Relaxed structures from a DFT study of these cases:
- Al on Zn's site with added H near the interface of amorphous HfO2 on amorphous InGaZn4O7
- Al on Zn's site near the interface of amorphous HfO2 on amorphous InGaZn4O7

They can include metastable forms and reference structures, such as a clean host or a free molecule. Learned potentials proposed many of the starting structures, and made any amorphous part.

A periodic cell (AlGa11HHf40In11O157Zn43, charge +2), relaxed in r2SCAN:
264
Lattice="11 0 0 0 11 0 0 0 26.5684" pbc="T T T"
O 4.378 8.603 0.124
O 2.934 6.47 0.644
O 10.94 7.113 0.554
In 1.508 2.506 0.832
O 6.764 8.966 0.917
O 9.71 9.495 0.884
Zn 0.153 10.785 1.047
Zn 7.322 7.106 1.11
O 6.165 5.542 1.322
Zn 5.903 1.783 1.421
Zn 2.837 8.366 1.415
O 1.295 4.465 1.458
O 1.841 9.957 1.531
O 5.161 10.97 1.538
In 7.982 10.514 1.578
Zn 4.412 6.024 1.944
O 10.877 1.575 2.016
Zn 3.32 0.045 2.162
Zn 10.158 7.933 2.166
O 7.812 1.439 2.314
O 2.64 1.857 2.473
Zn 5.53 9.149 2.503
O 5.437 3.206 2.621
Ga 9.315 2.363 2.746
O 8.915 4.128 2.66
Zn 6.94 4.357 2.678
O 8.421 7.248 2.789
O 4.226 7.811 2.855
Zn 1.477 5.172 3.197
O 3.455 5.421 3.598
O 7.039 9.958 3.587
Zn 0.995 1.838 3.705
In 3.745 3.212 3.729
O 0.118 6.504 3.656
O 10.238 9.18 3.913
O 3.99 10.592 4.035
In 9.068 5.693 4.106
Zn 5.788 0.245 4.387
O 1.727 3.522 4.434
Zn 8.188 8.647 4.393
O 9.968 1.894 4.502
O 7.112 4.88 4.612
Ga 3.627 7.062 4.556
O 2.188 8.353 4.592
Ga 0.396 7.969 4.749
Zn 10.114 10.958 4.676
O 1.273 0.304 5.107
O 5.024 2.079 5.071
Ga 2.731 10.034 5.173
Zn 6.368 3.378 5.466
O 8.265 7.199 5.68
O 5.027 7.402 5.704
Zn 1.065 4.684 5.889
O 10.068 4.963 5.875
Zn 6.519 6.175 6.012
Zn 9.575 3.063 6.086
O 8.914 10.464 6.117
O 2.387 6.078 6.265
O 5.996 10.84 6.403
O 0.094 7.966 6.568
Ga 1.208 1.343 6.652
O 7.779 2.434 6.748
Zn 4.68 1.307 6.792
Zn 5.354 8.983 6.762
Ga 7.671 0.518 6.945
O 0.473 2.983 6.94
O 5.44 4.585 6.915
O 3.239 9.475 6.913
In 9.499 6.577 7.297
Zn 10.173 9.59 7.315
Zn 2.038 7.699 7.448
O 2.868 1.135 7.46
Zn 3.756 5.339 7.455
O 0.2 0.254 7.773
O 7.784 5.484 8.078
In 6.671 3.647 8.405
O 6.322 8.32 8.364
O 5.278 2.039 8.52
Ga 2.646 10.444 8.504
Zn 0.743 3.942 8.671
O 10.845 5.693 8.736
O 7.689 0.261 8.758
O 3.491 6.879 8.84
O 9.401 8.441 8.752
O 2.682 4.15 8.899
O 1.501 9.004 8.928
Zn 3.362 2.349 9.204
Ga 0.269 1.032 9.451
Zn 4.612 8.332 9.534
Zn 5.77 0.531 9.617
In 6.775 6.482 9.583
O 4.21 10.25 9.612
O 10.764 2.716 9.827
In 7.679 9.346 9.815
O 2.046 0.743 9.896
H 1.273 7.146 9.962
O 5.43 4.921 10.101
In 10.87 9.116 10.241
O 10.09 0.048 10.431
Zn 8.285 1.35 10.448
O 7.416 3.121 10.418
Ga 10.251 5.844 10.418
In 3.415 5.474 10.453
O 0.832 7.14 10.842
O 8.483 6.146 10.893
O 6.148 8.023 10.888
O 4.075 2.136 11.052
O 6.947 10.988 11.125
Zn 5.619 3.326 11.375
In 3.355 0.004 11.539
O 9.063 8.881 11.484
Zn 8.427 4.276 11.658
O 10.498 4.62 11.744
O 3.612 7.324 11.723
Zn 10.749 2.646 11.792
O 1.625 9.65 11.891
Al 2.024 7.962 12.096
O 2.414 4.704 12.152
O 9.075 1.654 12.346
Zn 9.387 10.681 12.297
Zn 2.735 2.679 12.406
Zn 8.303 7.426 12.55
Ga 5.173 8.019 12.59
O 4.769 9.82 12.6
O 1.01 1.829 12.97
Zn 6.433 10.823 12.99
O 5.157 3.995 13.179
Zn 0.627 5.413 13.156
O 6.545 7.025 13.382
O 3.678 0.95 13.457
O 1.428 7.225 13.549
O 8.19 4.127 13.554
O 6.553 1.635 13.836
Zn 3.526 4.962 13.795
O 9.59 6.673 13.836
Zn 1.028 10.92 13.766
Ga 8.284 2.303 13.944
O 10.229 9.998 13.884
Zn 6.485 5.099 13.96
Zn 10.726 8.146 14.347
O 7.243 9.577 14.266
O 2.914 3.158 14.413
O 10.932 4.29 14.627
O 4.519 8.168 14.609
Zn 4.068 10.266 14.587
Hf 4.794 2.218 14.712
O 2.168 9.709 14.843
Hf 1.093 2.685 15.03
O 9.38 1.544 15.219
Hf 9.256 5.274 15.325
Hf 2.578 7.726 15.414
Hf 8.794 10.286 15.439
O 3.014 5.754 15.452
Hf 6.534 7.853 15.527
O 1.011 0.847 15.632
O 7.251 5.899 15.593
O 4.751 0.658 16.011
O 5.038 3.774 16.033
O 0.647 7.737 16.059
O 8.492 8.321 16.127
O 8.173 3.737 16.178
O 7.563 0.438 16.553
O 10.364 9.894 16.617
O 1.793 3.325 16.817
Hf 1.384 10.29 16.924
O 5.35 6.579 16.976
O 5.874 9.103 16.99
O 9.764 5.98 17.104
O 2.947 8.783 17.11
Hf 8.737 2.078 17.24
Hf 3.336 4.66 17.189
Hf 6.584 4.71 17.365
Hf 10.203 7.947 17.518
Hf 5.84 0.072 17.676
O 1.97 0.723 18.12
O 10.21 3.48 18.069
Hf 4.483 7.916 18.19
O 10.157 0.969 18.278
O 7.226 2.871 18.313
O 2.963 6.283 18.349
Hf 0.877 2.307 18.537
O 4.87 4.292 18.497
O 0.551 9.238 18.613
O 7.651 5.807 18.712
O 8.827 8.652 18.926
O 7.452 0.291 19.02
O 4.7 9.894 18.956
O 5.083 1.508 19.201
O 2.29 3.843 19.189
Hf 9.535 5.112 19.183
O 0.17 6.692 19.198
Hf 9.291 10.619 19.602
O 5.617 7.427 19.831
Hf 4.167 3.258 20.099
Hf 1.766 5.673 20.123
Hf 7.171 2.015 20.325
Hf 7.652 7.707 20.296
O 8.613 3.642 20.387
O 0.586 2.023 20.518
Hf 1.111 8.867 20.461
Hf 4.355 0.003 20.561
O 2.392 10.383 20.622
O 2.686 7.558 20.689
O 10.899 4.668 20.766
O 8.942 1.144 20.851
O 8.928 6.393 20.94
O 10.832 10.373 21.033
O 5.873 3.441 21.111
O 3.328 1.714 21.172
O 3.506 4.958 21.225
O 8.307 9.528 21.276
O 6.141 0.545 21.449
Hf 9.965 2.763 21.593
Hf 4.675 7.374 21.689
Hf 1.57 0.81 21.878
O 4.707 9.447 21.867
O 10.935 7.951 22.037
O 6.696 7.979 22.163
O 1.365 5.888 22.336
Hf 10.156 5.908 22.498
O 5.717 5.886 22.65
O 7.828 2.548 22.678
Hf 6.583 10.034 22.71
O 1.647 3.127 22.894
Hf 9.903 9.87 22.873
O 10.805 1.137 22.977
Hf 6.499 4.071 22.992
O 1.51 9.704 22.984
O 10.257 3.946 23.235
Hf 2.856 4.574 23.152
O 3.564 7.344 23.376
O 8.239 5.484 23.459
Hf 1.525 7.674 23.454
O 4.577 3.463 23.625
O 8.273 10.883 23.556
O 2.434 0.924 23.764
O 8.841 8.254 23.771
Hf 7.089 7.085 24.108
O 5.701 0.6 24.247
Hf 0.453 2.472 24.524
O 10.938 6.723 24.481
O 6.055 8.904 24.503
Hf 7.726 1.496 24.653
O 2.424 5.681 24.825
O 10.737 9.709 24.78
Hf 4.055 1.86 24.866
Zn 9.081 4.156 24.93
O 7.136 3.564 24.985
Hf 1.818 10.421 24.99
O 9.5 2.094 25.153
O 5.584 6.112 25.26
O 2.112 8.411 25.278
O 2.349 2.937 25.517
Hf 3.892 7.151 25.46
Hf 9.836 8.102 25.651
O 3.634 0.022 25.808
O 10.932 4.122 25.75
O 8.171 7.01 25.916
O 0.816 0.888 26.046
Hf 5.536 10.177 26.073
O 7.252 0.399 26.328
Zn 5.872 4.396 26.278
O 5.046 2.615 26.414
Hf 1.071 5.641 26.396

A periodic cell (AlGa11HHf40In11O157Zn43, charge +2), relaxed in r2SCAN:
264
Lattice="11 0 0 0 11 0 0 0 26.5684" pbc="T T T"
O 4.384 8.607 0.137
O 10.949 7.109 0.546
O 2.94 6.477 0.645
In 1.497 2.506 0.832
O 6.777 8.97 0.915
O 9.726 9.491 0.877
Zn 0.176 10.775 1.046
Zn 7.326 7.106 1.095
O 6.174 5.545 1.313
Zn 5.915 1.789 1.41
Zn 2.841 8.366 1.413
O 1.298 4.467 1.468
O 5.166 10.976 1.535
O 1.838 9.944 1.608
In 7.999 10.518 1.56
Zn 4.42 6.024 1.925
O 10.874 1.574 2.009
Zn 3.331 0.05 2.166
Zn 10.17 7.922 2.154
O 7.814 1.438 2.305
O 2.64 1.855 2.472
Zn 5.537 9.16 2.491
O 5.444 3.214 2.608
Ga 9.314 2.37 2.734
O 8.909 4.135 2.669
Zn 6.937 4.378 2.687
O 8.432 7.238 2.776
O 4.248 7.809 2.859
Zn 1.488 5.177 3.204
O 3.472 5.415 3.579
O 7.058 9.961 3.587
Zn 0.991 1.84 3.699
In 3.75 3.21 3.716
O 0.123 6.511 3.658
O 10.232 9.185 3.926
O 4.014 10.583 4.04
In 9.075 5.693 4.118
Zn 8.179 8.606 4.337
Zn 5.813 0.258 4.38
O 1.733 3.514 4.437
O 9.963 1.902 4.485
Ga 3.671 7.048 4.541
O 7.106 4.919 4.624
O 2.205 8.331 4.633
Ga 0.394 7.976 4.747
Zn 10.102 10.968 4.66
O 5.048 2.076 5.044
O 1.276 0.309 5.098
Ga 2.73 10.041 5.151
Zn 6.359 3.405 5.45
O 8.314 7.22 5.679
O 5.042 7.411 5.729
Zn 1.051 4.644 5.894
O 10.073 4.955 5.885
Zn 9.558 3.056 6.074
Zn 6.55 6.18 6.093
O 2.412 6.017 6.21
O 9.005 10.592 6.202
O 6.029 10.861 6.406
O 0.145 7.974 6.586
Ga 1.228 1.325 6.654
Zn 5.417 9.007 6.734
Zn 4.716 1.348 6.782
O 7.762 2.477 6.751
O 0.426 2.923 6.95
O 5.391 4.559 6.897
O 3.181 9.499 6.918
Ga 7.682 0.572 6.983
Zn 2.106 7.691 7.24
In 9.51 6.575 7.325
Zn 10.179 9.584 7.334
O 2.906 1.211 7.441
Zn 3.72 5.298 7.468
O 0.472 0.074 7.843
O 7.686 5.56 7.999
In 6.643 3.687 8.399
O 6.357 8.36 8.354
O 5.277 2.067 8.517
Ga 2.653 10.535 8.466
Zn 0.663 3.903 8.691
O 9.398 8.441 8.748
O 7.719 0.323 8.793
O 10.762 5.625 8.756
O 3.424 6.979 8.801
O 2.622 4.182 8.897
O 1.574 8.966 9.047
Zn 3.365 2.406 9.218
H 2.144 8.259 9.411
Ga 0.301 0.945 9.499
Zn 4.657 8.361 9.479
In 6.799 6.491 9.63
O 4.199 10.263 9.584
Zn 5.711 0.608 9.682
O 10.713 2.614 9.804
In 7.64 9.4 9.816
O 2.09 0.761 9.915
O 5.353 4.983 10.066
In 10.777 8.958 10.33
O 7.385 3.199 10.411
In 3.314 5.563 10.43
O 10.15 10.927 10.443
Zn 8.235 1.413 10.457
Ga 10.355 5.918 10.491
O 8.517 6.169 10.889
O 6.083 8.022 10.876
O 4.101 2.141 11.043
O 6.894 0.036 11.125
O 0.63 7.189 11.07
Zn 5.583 3.413 11.361
O 8.91 8.912 11.507
Zn 8.457 4.314 11.649
In 3.347 10.974 11.555
O 10.498 4.573 11.735
O 3.526 7.336 11.732
Zn 10.756 2.627 11.78
O 1.642 9.655 11.97
O 2.394 4.702 12.138
Al 1.908 7.922 12.141
O 9.062 1.644 12.308
Zn 9.379 10.683 12.291
Zn 2.743 2.676 12.392
Zn 8.274 7.418 12.572
Ga 5.113 7.999 12.585
O 4.764 9.806 12.609
O 1.017 1.812 12.953
Zn 6.416 10.816 12.994
O 5.14 4.007 13.183
Zn 0.597 5.424 13.152
O 6.503 7.013 13.372
O 3.683 0.945 13.453
O 8.185 4.126 13.545
O 1.447 7.204 13.659
Zn 1.042 10.873 13.742
O 6.549 1.633 13.833
Zn 3.494 4.97 13.783
O 9.581 6.665 13.841
Ga 8.276 2.304 13.919
O 10.219 9.974 13.87
Zn 6.478 5.09 13.967
O 7.216 9.566 14.268
O 2.909 3.154 14.401
Zn 10.722 8.128 14.381
O 10.924 4.28 14.631
O 4.5 8.161 14.624
Zn 4.062 10.263 14.6
Hf 4.792 2.217 14.704
O 2.176 9.706 14.894
Hf 1.086 2.668 15.007
O 9.367 1.54 15.193
Hf 9.254 5.265 15.332
Hf 8.776 10.29 15.412
O 3.023 5.739 15.464
Hf 2.585 7.713 15.459
Hf 6.516 7.847 15.519
O 0.992 0.833 15.612
O 7.249 5.896 15.589
O 4.751 0.661 16.011
O 5.04 3.765 16.035
O 0.646 7.786 16.111
O 8.48 8.317 16.115
O 8.171 3.735 16.181
O 7.553 0.445 16.534
O 10.322 9.911 16.609
O 1.789 3.306 16.803
Hf 1.353 10.286 16.915
O 5.354 6.58 16.982
O 5.861 9.104 16.979
O 9.772 5.985 17.11
Hf 8.731 2.07 17.232
Hf 3.337 4.632 17.18
O 2.925 8.783 17.17
Hf 6.583 4.709 17.367
Hf 10.16 7.965 17.511
Hf 5.846 0.07 17.669
O 1.966 0.718 18.103
O 10.211 3.485 18.066
Hf 4.484 7.915 18.198
O 10.163 0.981 18.266
O 7.231 2.87 18.314
O 2.962 6.261 18.332
Hf 0.882 2.304 18.523
O 4.875 4.283 18.499
O 0.446 9.303 18.636
O 7.657 5.801 18.714
O 8.781 8.658 18.915
O 7.481 0.298 18.999
O 4.736 9.883 18.966
O 5.088 1.499 19.198
O 2.3 3.829 19.181
Hf 9.541 5.11 19.181
O 0.193 6.738 19.224
Hf 9.325 10.609 19.581
O 5.623 7.413 19.835
Hf 4.174 3.246 20.096
Hf 1.788 5.673 20.101
Hf 7.186 2.002 20.317
Hf 7.652 7.702 20.3
O 8.621 3.638 20.387
Hf 1.098 8.836 20.435
O 0.601 2.015 20.513
O 2.392 10.358 20.584
Hf 4.356 10.99 20.556
O 2.708 7.56 20.651
O 8.96 1.132 20.842
O 10.914 4.666 20.753
O 8.942 6.394 20.935
O 10.851 10.367 21.042
O 5.881 3.427 21.108
O 3.328 1.696 21.17
O 3.524 4.97 21.205
O 8.325 9.521 21.277
O 6.151 0.53 21.437
Hf 9.98 2.753 21.582
Hf 4.676 7.374 21.682
Hf 1.572 0.774 21.853
O 4.7 9.445 21.876
O 10.937 7.963 22.044
O 6.695 7.983 22.164
O 1.376 5.909 22.322
Hf 10.176 5.898 22.481
O 5.723 5.883 22.647
O 7.837 2.537 22.674
Hf 6.577 10.035 22.715
O 1.675 3.178 22.913
Hf 9.885 9.87 22.855
O 10.819 1.139 22.964
Hf 6.514 4.067 22.98
O 1.571 9.704 22.974
Hf 2.89 4.614 23.143
O 10.27 3.941 23.224
O 8.25 5.482 23.447
O 3.558 7.316 23.367
Hf 1.523 7.685 23.456
O 4.592 3.468 23.624
O 8.269 10.88 23.557
O 2.411 0.956 23.76
O 8.832 8.258 23.774
Hf 7.093 7.078 24.099
O 5.703 0.593 24.24
Hf 0.485 2.47 24.506
O 10.942 6.715 24.477
O 6.039 8.892 24.507
Hf 7.739 1.503 24.647
O 10.758 9.687 24.748
O 2.437 5.681 24.838
Hf 4.057 1.869 24.857
Zn 9.101 4.149 24.917
O 7.152 3.567 24.977
Hf 1.826 10.426 24.968
O 9.517 2.089 25.135
O 5.586 6.112 25.26
O 2.127 8.418 25.278
O 2.364 2.926 25.54
Hf 3.899 7.16 25.458
Hf 9.842 8.095 25.636
O 10.949 4.11 25.748
O 3.636 0.02 25.793
O 8.18 7.001 25.909
O 0.823 0.871 26.046
Hf 5.539 10.18 26.065
O 7.256 0.4 26.321
Zn 5.884 4.395 26.267
O 5.065 2.611 26.4
Hf 1.08 5.634 26.397

A periodic cell (AlGa11HHf40In11O157Zn43, charge +2), relaxed in HSE06:
264
Lattice="11 0 0 0 11 0 0 0 26.5684" pbc="T T T"
O 4.388 8.605 0.104
O 10.951 7.113 0.538
O 2.937 6.483 0.617
In 1.52 2.511 0.82
O 6.777 8.97 0.908
O 9.725 9.498 0.887
Zn 0.181 10.787 1.039
Zn 7.328 7.1 1.083
O 6.164 5.543 1.311
Zn 5.916 1.784 1.398
O 1.313 4.469 1.438
Zn 2.842 8.381 1.369
In 7.993 10.515 1.541
O 5.16 10.972 1.524
O 1.841 9.952 1.603
Zn 4.41 6.043 1.911
O 10.896 1.594 1.997
Zn 3.328 0.06 2.175
Zn 10.169 7.918 2.153
O 7.843 1.422 2.281
O 2.649 1.872 2.459
Zn 5.541 9.172 2.48
O 5.456 3.193 2.621
Ga 9.326 2.366 2.717
O 8.907 4.125 2.679
Zn 6.932 4.381 2.687
O 8.44 7.218 2.773
O 4.237 7.827 2.838
Zn 1.496 5.174 3.179
O 3.48 5.427 3.575
O 7.058 9.956 3.584
Zn 1 1.849 3.696
In 3.759 3.215 3.706
O 0.125 6.5 3.665
O 10.236 9.175 3.94
In 9.075 5.68 4.117
O 4.002 10.585 4.052
Zn 8.185 8.585 4.314
Zn 5.802 0.241 4.398
O 1.749 3.524 4.417
O 9.971 1.897 4.467
Ga 3.685 7.068 4.514
O 7.109 4.912 4.622
O 2.204 8.322 4.656
Zn 10.101 10.964 4.67
Ga 0.392 7.96 4.753
O 1.283 0.315 5.109
O 5.032 2.093 5.054
Ga 2.723 10.038 5.162
Zn 6.359 3.407 5.471
O 8.316 7.205 5.679
O 5.045 7.426 5.707
Zn 1.051 4.631 5.885
O 10.067 4.946 5.878
Zn 9.567 3.041 6.064
Zn 6.542 6.18 6.071
O 2.404 5.995 6.234
O 9.015 10.617 6.221
O 6.033 10.866 6.414
O 0.134 7.959 6.587
Ga 1.233 1.313 6.673
Zn 4.714 1.355 6.788
O 7.765 2.475 6.762
Zn 5.412 9.003 6.756
O 0.437 2.914 6.947
O 5.405 4.575 6.917
O 3.178 9.497 6.925
Ga 7.68 0.575 6.998
Zn 2.105 7.678 7.231
In 9.503 6.553 7.319
Zn 10.174 9.574 7.333
O 2.908 1.196 7.454
Zn 3.713 5.287 7.487
O 0.477 0.067 7.856
O 7.696 5.555 8.032
In 6.648 3.693 8.406
O 6.345 8.355 8.379
O 5.289 2.076 8.519
Ga 2.657 10.523 8.481
Zn 0.662 3.897 8.699
O 9.383 8.435 8.743
O 7.714 0.309 8.802
O 10.747 5.618 8.759
O 3.409 6.981 8.829
O 2.626 4.177 8.921
O 1.575 8.962 9.061
Zn 3.371 2.399 9.226
H 2.141 8.239 9.391
Ga 0.318 0.926 9.514
Zn 4.649 8.354 9.515
In 6.8 6.487 9.641
O 4.201 10.26 9.596
Zn 5.707 0.604 9.68
O 10.737 2.593 9.811
In 7.63 9.395 9.825
O 2.103 0.748 9.925
O 5.351 4.995 10.077
In 10.758 8.939 10.303
O 7.38 3.2 10.409
In 3.319 5.563 10.441
Zn 8.22 1.41 10.47
Ga 10.35 5.92 10.49
O 10.178 10.904 10.456
O 8.516 6.164 10.892
O 6.088 8.006 10.888
O 4.106 2.131 11.047
O 6.895 0.027 11.125
O 0.615 7.203 11.073
Zn 5.574 3.415 11.364
O 8.906 8.906 11.492
Zn 8.465 4.309 11.644
In 3.354 10.969 11.567
O 10.502 4.571 11.722
O 3.526 7.341 11.735
Zn 10.759 2.621 11.785
O 1.668 9.664 11.994
O 2.406 4.707 12.141
Al 1.908 7.932 12.135
O 9.065 1.635 12.308
Zn 9.394 10.665 12.29
Zn 2.755 2.679 12.403
Zn 8.276 7.414 12.568
Ga 5.11 8.003 12.597
O 4.768 9.808 12.614
O 1.026 1.821 12.962
Zn 6.414 10.821 12.999
O 5.145 4.012 13.192
Zn 0.584 5.429 13.152
O 6.505 7.027 13.382
O 3.701 0.952 13.452
O 8.187 4.119 13.541
O 1.449 7.211 13.65
O 6.552 1.637 13.836
Zn 3.493 4.965 13.795
O 9.587 6.657 13.837
Zn 1.042 10.871 13.753
Ga 8.275 2.298 13.912
O 10.214 9.973 13.885
Zn 6.489 5.098 13.965
O 7.227 9.584 14.285
O 2.917 3.151 14.412
Zn 10.719 8.124 14.385
O 10.925 4.271 14.63
O 4.503 8.161 14.622
Zn 4.062 10.273 14.61
Hf 4.8 2.227 14.708
O 2.183 9.717 14.908
Hf 1.092 2.666 15.01
O 9.347 1.541 15.198
Hf 9.252 5.258 15.327
Hf 2.588 7.719 15.444
Hf 8.785 10.291 15.438
O 3.017 5.746 15.476
Hf 6.53 7.857 15.521
O 0.977 0.836 15.619
O 7.255 5.903 15.589
O 4.763 0.672 16.012
O 5.038 3.776 16.041
O 0.652 7.801 16.106
O 8.493 8.32 16.115
O 8.159 3.744 16.182
O 7.564 0.443 16.564
O 10.325 9.911 16.645
O 1.788 3.304 16.805
Hf 1.355 10.275 16.915
O 5.369 6.589 16.98
O 5.868 9.109 16.984
O 9.769 5.985 17.093
Hf 8.731 2.086 17.23
Hf 3.331 4.637 17.188
O 2.941 8.773 17.154
Hf 6.58 4.719 17.364
Hf 10.181 7.951 17.523
Hf 5.846 0.076 17.674
O 1.948 0.713 18.104
O 10.211 3.484 18.052
Hf 4.496 7.926 18.187
O 10.143 0.989 18.284
O 7.23 2.872 18.312
O 2.97 6.266 18.35
Hf 0.874 2.302 18.519
O 4.873 4.291 18.495
O 0.509 9.249 18.633
O 7.662 5.813 18.713
O 8.806 8.658 18.926
O 7.455 0.291 19.025
O 4.724 9.894 18.963
O 5.089 1.506 19.202
O 2.298 3.835 19.168
Hf 9.541 5.107 19.175
O 0.171 6.683 19.194
Hf 9.297 10.619 19.593
O 5.623 7.427 19.835
Hf 4.171 3.258 20.09
Hf 1.78 5.679 20.095
Hf 7.177 2.011 20.318
Hf 7.657 7.697 20.29
O 8.62 3.634 20.381
O 0.589 2.027 20.509
Hf 1.117 8.877 20.461
Hf 4.364 0.006 20.558
O 2.401 10.388 20.616
O 2.688 7.556 20.681
O 10.902 4.665 20.757
O 8.944 1.139 20.851
O 8.939 6.389 20.93
O 10.836 10.376 21.032
O 5.876 3.438 21.104
O 3.331 1.714 21.157
O 3.496 4.943 21.213
O 8.318 9.525 21.278
O 6.144 0.545 21.447
Hf 9.969 2.755 21.581
Hf 4.682 7.389 21.683
Hf 1.574 0.818 21.86
O 4.72 9.451 21.865
O 10.941 7.952 22.032
O 6.704 7.979 22.156
O 1.366 5.89 22.326
Hf 10.172 5.896 22.47
O 5.718 5.894 22.645
O 7.824 2.548 22.674
Hf 6.596 10.032 22.698
O 1.649 3.126 22.898
Hf 9.902 9.872 22.86
O 10.819 1.136 22.974
Hf 6.499 4.077 22.975
O 1.52 9.699 22.963
Hf 2.854 4.576 23.135
O 10.259 3.942 23.22
O 8.244 5.489 23.441
O 3.56 7.344 23.362
Hf 1.524 7.673 23.442
O 4.575 3.472 23.618
O 8.277 10.884 23.553
O 2.457 0.922 23.737
O 8.842 8.266 23.773
Hf 7.101 7.088 24.095
O 5.707 0.607 24.246
Hf 0.45 2.476 24.517
O 10.946 6.724 24.473
O 6.061 8.909 24.488
Hf 7.727 1.504 24.633
O 2.432 5.687 24.811
O 10.754 9.7 24.762
Hf 4.058 1.863 24.853
Zn 9.082 4.159 24.906
Hf 1.826 10.427 24.948
O 7.135 3.567 24.964
O 9.498 2.104 25.144
O 5.592 6.127 25.252
O 2.125 8.423 25.259
Hf 3.897 7.159 25.435
O 2.348 2.929 25.513
Hf 9.848 8.102 25.633
O 10.938 4.126 25.737
O 3.636 0.021 25.786
O 8.188 7.007 25.902
O 0.831 0.881 26.031
Hf 5.54 10.183 26.055
O 7.251 0.402 26.313
Zn 5.874 4.401 26.256
O 5.046 2.62 26.4
Hf 1.077 5.64 26.374
